Relaxed surfaces of NdIr2Si2 (I4/mmm)

Miller indices refer to the conventional cell with roughly a = 4.1 Å, c = 10.2 Å. A slab's termination, or an adsorbate's site, needn't be the most stable one. Unless it was free, the lattice is the bulk crystal's, which may come from another functional.

A (001) slab (4 Ir, 2 Nd and 4 Si atoms), relaxed in RPBE with the first 6 atoms held:
10
Lattice="4.1344 0 0 0 4.1344 0 0 0 24.5012" pbc="T T F"
Nd 0 0 6.684
Si 2.067 2.067 7.727
Ir 2.067 0 9.075
Ir 0 2.067 9.075
Si 0 0 10.36
Nd 2.067 2.067 11.641
Si 0 0 12.984
Ir 2.067 0 14.203
Ir 0 2.067 14.203
Si 2.067 2.067 15.403

A (001) slab (4 Ir, 2 Nd and 4 Si atoms), relaxed in RPBE with the first 6 atoms held:
10
Lattice="4.1344 0 0 0 4.1344 0 0 0 24.5012" pbc="T T F"
Si 2.067 2.067 6.642
Ir 2.067 0 7.842
Ir 0 2.067 7.842
Si 0 0 9.079
Nd 2.067 2.067 10.36
Si 0 0 11.641
Ir 2.067 0 12.93
Ir 0 2.067 12.93
Si 2.067 2.067 14.276
Nd 0 0 15.318

A (001) slab with N added as an adsorbate (8 Ir, 1 N, 4 Nd and 8 Si atoms), relaxed in RPBE with the first 12 atoms held:
21
Lattice="4.1344 4.1344 0 -4.1344 4.1344 0 0 0 24.5012" pbc="T T F"
Si -2.067 2.067 6.642
Si 2.067 2.067 6.642
Ir 0 2.067 7.842
Ir -2.067 4.134 7.842
Ir 2.067 4.134 7.842
Ir 0 6.202 7.842
Si 0 0 9.079
Si 0 4.134 9.079
Nd -2.067 2.067 10.36
Nd 2.067 2.067 10.36
Si 0 0 11.641
Si 0 4.134 11.641
Ir -0.048 2.067 12.865
Ir -2.074 4.115 12.923
Ir 2.061 4.154 12.923
Ir 0.004 6.202 12.956
Si -2.058 6.202 14.177
Si 2.051 6.202 14.321
Nd 0.122 0.146 15.402
Nd 0.122 3.988 15.402
N 1.571 2.067 15.856

A (001) slab with N added as an adsorbate (8 Ir, 1 N, 4 Nd and 8 Si atoms), relaxed in RPBE with the first 12 atoms held:
21
Lattice="4.1344 4.1344 0 -4.1344 4.1344 0 0 0 24.5012" pbc="T T F"
Si -2.067 2.067 6.642
Si 2.067 2.067 6.642
Ir 0 2.067 7.842
Ir -2.067 4.134 7.842
Ir 2.067 4.134 7.842
Ir 0 6.202 7.842
Si 0 0 9.079
Si 0 4.134 9.079
Nd -2.067 2.067 10.36
Nd 2.067 2.067 10.36
Si 0 0 11.641
Si 0 4.134 11.641
Ir -0.034 2.072 12.89
Ir -2.069 4.12 12.938
Ir 2.063 4.168 12.89
Ir 0.014 6.203 12.938
Si -2.057 6.192 14.178
Si -2.075 2.075 14.322
Nd -0.02 0.02 15.364
Nd 0.148 3.986 15.424
N 1.829 2.305 15.879
